Relaxed structures: P4/nmm SrHBr(001) on F-43m GaN(110)

5 cells of SrHBr(001) on 6 of GaN(110), with [2-10] along [001]; the film is strained by +1.2% and −4.5% in the plane and +2.6% along its normal. The learned potential PET-MAD placed the film on the substrate, for up to three pairs of terminations. DFT then relaxed up to 6 Å on each side of the interface, with the rest of the substrate held and the rest of the film rigid, and the same atoms of each slab alone.

The interface (30 Br, 72 Ga, 30 H, 72 N and 30 Sr atoms), relaxed in r2SCAN+rVV10:
234
Lattice="0 8.993 0 -9.5386 0 0 0 0 53.76" pbc="T T F"
N -9.536 3.362 6.645
N -6.356 3.362 6.645
N -3.177 3.362 6.645
N -9.536 7.858 6.645
N -6.356 7.858 6.645
N -3.177 7.858 6.645
Ga -7.947 2.466 6.873
Ga -4.767 2.466 6.873
Ga -1.588 2.466 6.873
Ga -7.947 6.962 6.873
Ga -4.767 6.962 6.873
Ga -1.588 6.962 6.873
Ga -9.537 0.015 8.202
Ga -6.357 0.015 8.202
Ga -3.177 0.015 8.202
N -7.947 1.116 8.242
N -4.768 1.116 8.242
N -1.588 1.116 8.242
Ga -9.537 4.512 8.202
Ga -6.357 4.512 8.202
Ga -3.177 4.512 8.202
N -7.947 5.612 8.242
N -4.768 5.612 8.242
N -1.588 5.612 8.242
N -6.358 3.382 9.827
N -3.179 3.382 9.827
N 0.001 3.382 9.827
N -6.358 7.878 9.827
N -3.179 7.878 9.827
N 0.001 7.878 9.827
Ga -7.948 2.258 9.854
Ga -4.768 2.258 9.854
Ga -1.589 2.258 9.854
Ga -7.948 6.754 9.854
Ga -4.768 6.754 9.854
Ga -1.589 6.754 9.854
Ga -6.359 0 11.42
Ga -3.179 0 11.42
Ga 0 0 11.42
N -7.949 1.124 11.42
N -4.769 1.124 11.42
N -1.59 1.124 11.42
Ga -6.359 4.497 11.42
Ga -3.179 4.497 11.42
Ga 0 4.497 11.42
N -7.949 5.621 11.42
N -4.769 5.621 11.42
N -1.59 5.621 11.42
Ga -7.949 2.248 13.01
Ga -4.769 2.248 13.01
Ga -1.59 2.248 13.01
N -6.359 3.372 13.01
N -3.179 3.372 13.01
N 0 3.372 13.01
Ga -7.949 6.745 13.01
Ga -4.769 6.745 13.01
Ga -1.59 6.745 13.01
N -6.359 7.869 13.01
N -3.179 7.869 13.01
N 0 7.869 13.01
Ga -6.359 0 14.6
Ga -3.179 0 14.6
Ga 0 0 14.6
N -7.949 1.124 14.6
N -4.769 1.124 14.6
N -1.59 1.124 14.6
Ga -6.359 4.497 14.6
Ga -3.179 4.497 14.6
Ga 0 4.497 14.6
N -7.949 5.621 14.6
N -4.769 5.621 14.6
N -1.59 5.621 14.6
Ga -7.949 2.248 16.189
Ga -4.769 2.248 16.189
Ga -1.59 2.248 16.189
N -6.359 3.372 16.189
N -3.179 3.372 16.189
N 0 3.372 16.189
Ga -7.949 6.745 16.189
Ga -4.769 6.745 16.189
Ga -1.59 6.745 16.189
N -6.359 7.869 16.189
N -3.179 7.869 16.189
N 0 7.869 16.189
Ga -6.359 0 17.779
Ga -3.179 0 17.779
Ga 0 0 17.779
N -7.949 1.124 17.779
N -4.769 1.124 17.779
N -1.59 1.124 17.779
Ga -6.359 4.497 17.779
Ga -3.179 4.497 17.779
Ga 0 4.497 17.779
N -7.949 5.621 17.779
N -4.769 5.621 17.779
N -1.59 5.621 17.779
Ga -7.95 2.244 19.372
Ga -4.771 2.243 19.373
Ga -1.59 2.251 19.362
N -9.538 3.372 19.364
N -6.36 3.367 19.364
N -3.183 3.369 19.363
Ga -7.946 6.744 19.372
Ga -4.772 6.747 19.365
Ga -1.592 6.741 19.369
N -6.36 7.872 19.37
N -3.18 7.867 19.364
N -0.001 7.862 19.359
Ga -3.179 0.01 20.934
Ga -0.003 0.001 20.928
N -1.589 1.131 20.94
Ga -9.535 4.506 20.937
Ga -6.359 4.499 20.935
Ga -3.186 4.501 20.937
N -4.772 5.627 20.944
Ga -6.365 0.007 20.957
N -7.955 1.128 20.956
N -4.773 1.128 20.962
N -7.944 5.628 20.962
N -1.594 5.621 20.951
N -9.529 3.366 22.545
N -6.365 3.351 22.546
N -3.189 3.359 22.546
N -0.008 7.834 22.531
N -3.182 7.867 22.549
Ga -7.948 2.242 22.597
Ga -4.776 2.25 22.595
Ga -1.586 2.276 22.556
Ga -1.605 6.745 22.581
Ga -7.942 6.76 22.594
Ga -4.776 6.768 22.564
N -6.359 7.869 22.567
Ga -3.177 0.237 23.919
Ga -0.001 0.199 23.882
Ga -6.364 4.709 23.901
Ga -3.208 4.697 23.938
Ga -0.002 4.708 23.928
Ga -6.345 0.16 24.03
N -7.95 1.075 24.134
N -1.573 1.124 24.091
N -4.787 5.632 24.106
N -1.609 5.59 24.136
N -4.767 1.135 24.177
N -7.949 5.612 24.167
Br -6.143 8.152 26.715
Br -8.046 2.857 26.933
Br -4.062 4.473 26.994
Br -0.367 6.429 27.084
Br -2.295 0.928 27.167
Sr -5.148 1.844 28.165
Sr -7.068 5.489 28.179
Sr -8.949 0.101 28.258
Sr -1.302 3.675 28.3
Sr -3.214 7.23 28.254
H -5.158 6.374 29.54
H -4.25 0.036 29.579
H -7.027 0.964 29.557
H -0.34 1.881 29.632
H -3.25 2.765 29.618
H -6.089 3.67 29.557
H -8.928 4.582 29.616
H -2.281 5.463 29.637
H -7.949 7.294 29.589
H -1.316 8.159 29.638
Sr -2.289 0.968 30.953
Sr -7.98 2.776 30.979
Sr -4.195 4.561 30.971
Sr -0.355 6.373 30.978
Sr -6.09 8.165 31.006
Br -8.951 0.072 32.169
Br -5.136 1.871 32.169
Br -1.32 3.669 32.169
Br -7.043 5.468 32.169
Br -3.228 7.267 32.169
Br -2.273 0.97 34.407
Br -7.997 2.769 34.407
Br -4.181 4.568 34.407
Br -0.366 6.366 34.407
Br -6.089 8.165 34.407
Sr -8.951 0.071 35.613
Sr -5.136 1.87 35.613
Sr -1.321 3.669 35.613
Sr -7.044 5.467 35.613
Sr -3.228 7.266 35.613
H -4.184 0.072 37.009
H -7.043 0.97 37.003
H -0.368 1.871 37.009
H -3.228 2.769 37.003
H -6.091 3.669 37.009
H -8.951 4.567 37.003
H -2.276 5.468 37.009
H -5.136 6.366 37.003
H -7.999 7.266 37.009
H -1.32 8.165 37.003
Sr -2.274 0.972 38.398
Sr -7.997 2.77 38.398
Sr -4.182 4.569 38.398
Sr -0.367 6.368 38.398
Sr -6.09 8.166 38.398
Br -8.951 0.072 39.604
Br -5.136 1.871 39.604
Br -1.32 3.669 39.604
Br -7.043 5.468 39.604
Br -3.228 7.267 39.604
Br -2.273 0.97 41.842
Br -7.997 2.769 41.842
Br -4.181 4.568 41.842
Br -0.366 6.366 41.842
Br -6.089 8.165 41.842
Sr -8.96 0.074 43.062
Sr -5.144 1.873 43.062
Sr -1.329 3.672 43.062
Sr -7.052 5.47 43.062
Sr -3.237 7.269 43.062
H -4.186 0.076 44.447
H -7.049 0.97 44.44
H -0.37 1.875 44.447
H -3.234 2.769 44.44
H -6.094 3.674 44.447
H -8.957 4.567 44.44
H -2.278 5.472 44.447
H -5.142 6.366 44.44
H -8.001 7.271 44.447
H -1.326 8.165 44.44
Sr -2.276 0.975 45.812
Sr -7.999 2.773 45.812
Sr -4.184 4.572 45.812
Sr -0.368 6.37 45.812
Sr -6.091 8.169 45.812
Br -8.952 0.075 47.133
Br -5.137 1.874 47.133
Br -1.321 3.673 47.133
Br -7.045 5.471 47.133
Br -3.229 7.27 47.133

The strained slab of P4/nmm SrHBr(001) alone (30 Br, 30 H and 30 Sr atoms), relaxed in r2SCAN+rVV10:
90
Lattice="0 8.993 0 -9.5386 0 0 0 0 33.6" pbc="T T F"
Br -2.279 0.978 6.706
Br -8.001 2.776 6.706
Br -4.186 4.575 6.707
Br -0.371 6.373 6.706
Br -6.094 8.172 6.705
Sr -8.956 0.079 8
Sr -5.141 1.877 8
Sr -1.325 3.676 8.001
Sr -7.048 5.474 8
Sr -3.232 7.274 8.001
H -4.187 0.078 9.38
H -7.048 0.977 9.372
H -0.371 1.876 9.38
H -3.233 2.775 9.372
H -6.095 3.675 9.379
H -8.957 4.573 9.371
H -2.279 5.474 9.38
H -5.141 6.372 9.372
H -8.002 7.272 9.379
H -1.326 8.171 9.372
Sr -2.279 0.976 10.757
Sr -8.002 2.775 10.757
Sr -4.188 4.573 10.757
Sr -0.372 6.371 10.756
Sr -6.095 8.17 10.757
Br -8.957 0.076 11.963
Br -5.141 1.875 11.963
Br -1.326 3.673 11.963
Br -7.049 5.472 11.963
Br -3.233 7.27 11.963
Br -2.279 0.974 14.201
Br -8.002 2.773 14.201
Br -4.187 4.572 14.201
Br -0.371 6.37 14.201
Br -6.094 8.169 14.201
Sr -8.957 0.075 15.407
Sr -5.141 1.874 15.407
Sr -1.326 3.672 15.407
Sr -7.049 5.471 15.407
Sr -3.234 7.269 15.407
H -4.189 0.076 16.803
H -7.049 0.974 16.797
H -0.374 1.874 16.803
H -3.233 2.772 16.797
H -6.097 3.673 16.803
H -8.957 4.571 16.797
H -2.281 5.471 16.803
H -5.141 6.37 16.797
H -8.005 7.27 16.803
H -1.326 8.168 16.797
Sr -2.28 0.976 18.192
Sr -8.003 2.774 18.192
Sr -4.188 4.573 18.192
Sr -0.372 6.371 18.192
Sr -6.095 8.17 18.192
Br -8.957 0.076 19.398
Br -5.141 1.875 19.398
Br -1.326 3.673 19.398
Br -7.049 5.472 19.398
Br -3.233 7.27 19.398
Br -2.279 0.974 21.636
Br -8.002 2.773 21.636
Br -4.187 4.572 21.636
Br -0.371 6.37 21.636
Br -6.094 8.169 21.636
Sr -8.965 0.078 22.856
Sr -5.15 1.877 22.856
Sr -1.334 3.675 22.856
Sr -7.058 5.474 22.856
Sr -3.242 7.273 22.856
H -4.191 0.08 24.241
H -7.055 0.974 24.233
H -0.376 1.879 24.241
H -3.24 2.773 24.233
H -6.099 3.677 24.241
H -8.963 4.571 24.233
H -2.284 5.476 24.241
H -5.147 6.37 24.233
H -8.007 7.274 24.241
H -1.332 8.168 24.233
Sr -2.281 0.978 25.606
Sr -8.005 2.777 25.606
Sr -4.189 4.576 25.606
Sr -0.374 6.374 25.606
Sr -6.097 8.173 25.606
Br -8.958 0.079 26.927
Br -5.142 1.878 26.927
Br -1.327 3.676 26.927
Br -7.05 5.475 26.927
Br -3.235 7.274 26.927
